Relaxed point defects in Ga3AlN4 (Cm)

Each is one defect in a periodic cell, named by the atoms that it adds and removes. Nearby atoms may have rearranged, and its site needn't be the most stable one. Unless it was free, the lattice is the bulk crystal's, which may come from another functional.

Hg in place of one Ga atom (Al9Ga26HgN36, atomic moments summing to 0.8 μB), loosely relaxed in r2SCAN:
72
Lattice="0 -9.4907 0 9.0704 0 4.8358 -8.3997 -4.7454 4.8317" pbc="T T T"
N -1.45 -9.503 1.277
N -1.46 -6.327 1.27
N -1.478 -3.19 1.252
Ga -1.339 -7.91 2.388
Ga -1.306 -4.752 2.393
Ga -1.352 -1.618 2.384
Ga -4.426 -11.07 2.802
Hg 1.426 -9.518 2.778
Ga -4.415 -7.927 2.809
Ga 1.419 -6.311 2.806
Ga -4.425 -4.753 2.797
Ga 1.393 -3.191 2.798
N -5.429 -9.499 3.343
N -5.403 -6.354 3.307
N -5.41 -3.155 3.305
N 6.21 -3.175 3.348
N 6.257 -9.5 3.365
N 0.282 -7.721 3.441
N 6.216 -6.334 3.357
N 0.389 -4.761 3.357
N 0.246 -1.79 3.412
N -2.735 -11.074 3.731
N -2.718 -7.919 3.737
N 3.119 -6.323 3.73
N -2.712 -4.751 3.72
N 3.105 -3.158 3.721
N 3.355 -9.459 3.853
Ga -8.394 -11.079 4.828
Ga -2.578 -9.5 4.837
Ga -2.576 -6.331 4.831
Ga 3.243 -4.739 4.833
Ga -2.576 -3.168 4.827
Ga 3.284 -7.868 4.881
Ga 3.262 -1.601 4.857
Al -5.696 -12.654 5.17
Al 0.079 -11.104 5.249
Al -5.719 -9.503 5.211
Al 5.929 -9.493 5.219
Al -5.697 -6.354 5.167
Al 5.935 -6.324 5.223
Al 0.093 -4.753 5.232
Al 5.923 -3.18 5.211
Al 0.087 -7.9 5.279
N -6.596 -4.762 5.44
N -6.642 -11.088 5.711
N -0.83 -9.502 5.728
N -6.645 -7.92 5.705
N 5.039 -7.902 5.741
N -0.845 -6.322 5.744
N 4.994 -4.752 5.707
N -0.849 -3.188 5.746
N 5.022 -1.594 5.723
N -4.041 -12.658 6.104
N 1.776 -11.076 6.102
N -4.049 -9.496 6.11
N 1.785 -7.911 6.113
N -4.044 -6.327 6.106
N 1.777 -4.751 6.108
Ga -3.881 -11.078 7.225
Ga 1.939 -9.497 7.225
Ga -3.888 -7.91 7.222
Ga 1.946 -6.329 7.232
Ga -3.829 -4.742 7.214
Ga 1.943 -3.168 7.223
Ga -1.181 -12.657 7.656
Ga -1.185 -9.5 7.653
Ga -1.184 -6.341 7.655
N 0.535 -12.646 8.547
N 0.529 -6.353 8.543
N 0.536 -9.5 8.555
Ga 0.665 -4.758 9.621
Ga 0.67 -7.918 9.661

Hg in place of one Ga atom (Al9Ga26HgN36, charge +2, atomic moments summing to 0.7 μB), loosely relaxed in r2SCAN:
72
Lattice="0 -9.4907 0 9.0704 0 4.8358 -8.3997 -4.7454 4.8317" pbc="T T T"
Ga -0.052 -6.306 0.155
N -1.443 -3.112 1.254
N -1.523 -6.133 1.382
Ga -1.291 -7.749 2.402
Ga 4.514 -6.298 2.417
Ga -1.306 -4.652 2.486
Ga -1.244 -1.765 2.535
Ga -4.395 -11.037 2.805
Ga -4.416 -7.923 2.791
Ga 1.39 -6.301 2.829
Ga -4.41 -4.762 2.832
Ga 1.44 -3.166 2.802
Ga 1.443 -9.458 2.879
N 0.394 -7.903 3.333
N -5.413 -6.345 3.346
N -5.417 -12.638 3.375
N 0.433 -11.058 3.373
N -5.414 -9.495 3.35
N 6.189 -6.317 3.384
N 0.414 -4.703 3.386
N 6.209 -3.222 3.359
N -2.683 -11.053 3.722
N -2.694 -7.93 3.682
N 3.096 -6.311 3.728
N 3.131 -3.154 3.729
N 3.157 -9.49 3.75
N -2.724 -4.698 3.777
N 8.188 -8.023 4.468
Ga -2.562 -9.467 4.843
Ga 3.251 -7.896 4.813
Ga -2.55 -6.338 4.798
Hg -7.98 -5.154 4.756
Ga 3.271 -4.744 4.813
Ga 3.305 -1.572 4.81
Ga -2.55 -12.638 4.89
Al 5.817 -9.416 5.068
Al -5.714 -9.505 5.216
Al 0.106 -7.927 5.212
Al -5.618 -6.392 5.232
Al 0.104 -4.756 5.246
Al 5.934 -3.14 5.213
Al -5.652 -12.602 5.261
Al 0.116 -11.073 5.263
Al 5.914 -6.271 5.257
N 7.567 -8.729 5.519
N -6.664 -11.08 5.729
N 5.059 -11.023 5.729
N -0.819 -9.503 5.723
N -6.648 -7.93 5.705
N 4.969 -7.86 5.711
N -0.817 -6.344 5.662
N 4.979 -4.692 5.746
N -0.786 -12.653 5.795
N -6.293 -4.733 5.909
N -3.994 -12.604 6.128
N 1.812 -11.099 6.109
N -4.041 -9.505 6.09
N 1.796 -7.988 6.058
N -3.972 -6.402 6.088
N 1.786 -4.784 6.133
Ga 2.177 -3.194 7.042
Ga -3.944 -4.781 7.141
Ga 1.961 -9.517 7.235
Ga -3.863 -7.949 7.228
Ga 1.983 -6.432 7.163
Ga -1.18 -9.527 7.647
Ga -1.257 -6.394 7.562
Ga -1.347 -12.701 7.661
N -2.263 -4.829 8.08
N 0.466 -6.667 8.31
N 0.542 -9.642 8.543
Ga 0.682 -8.038 9.627
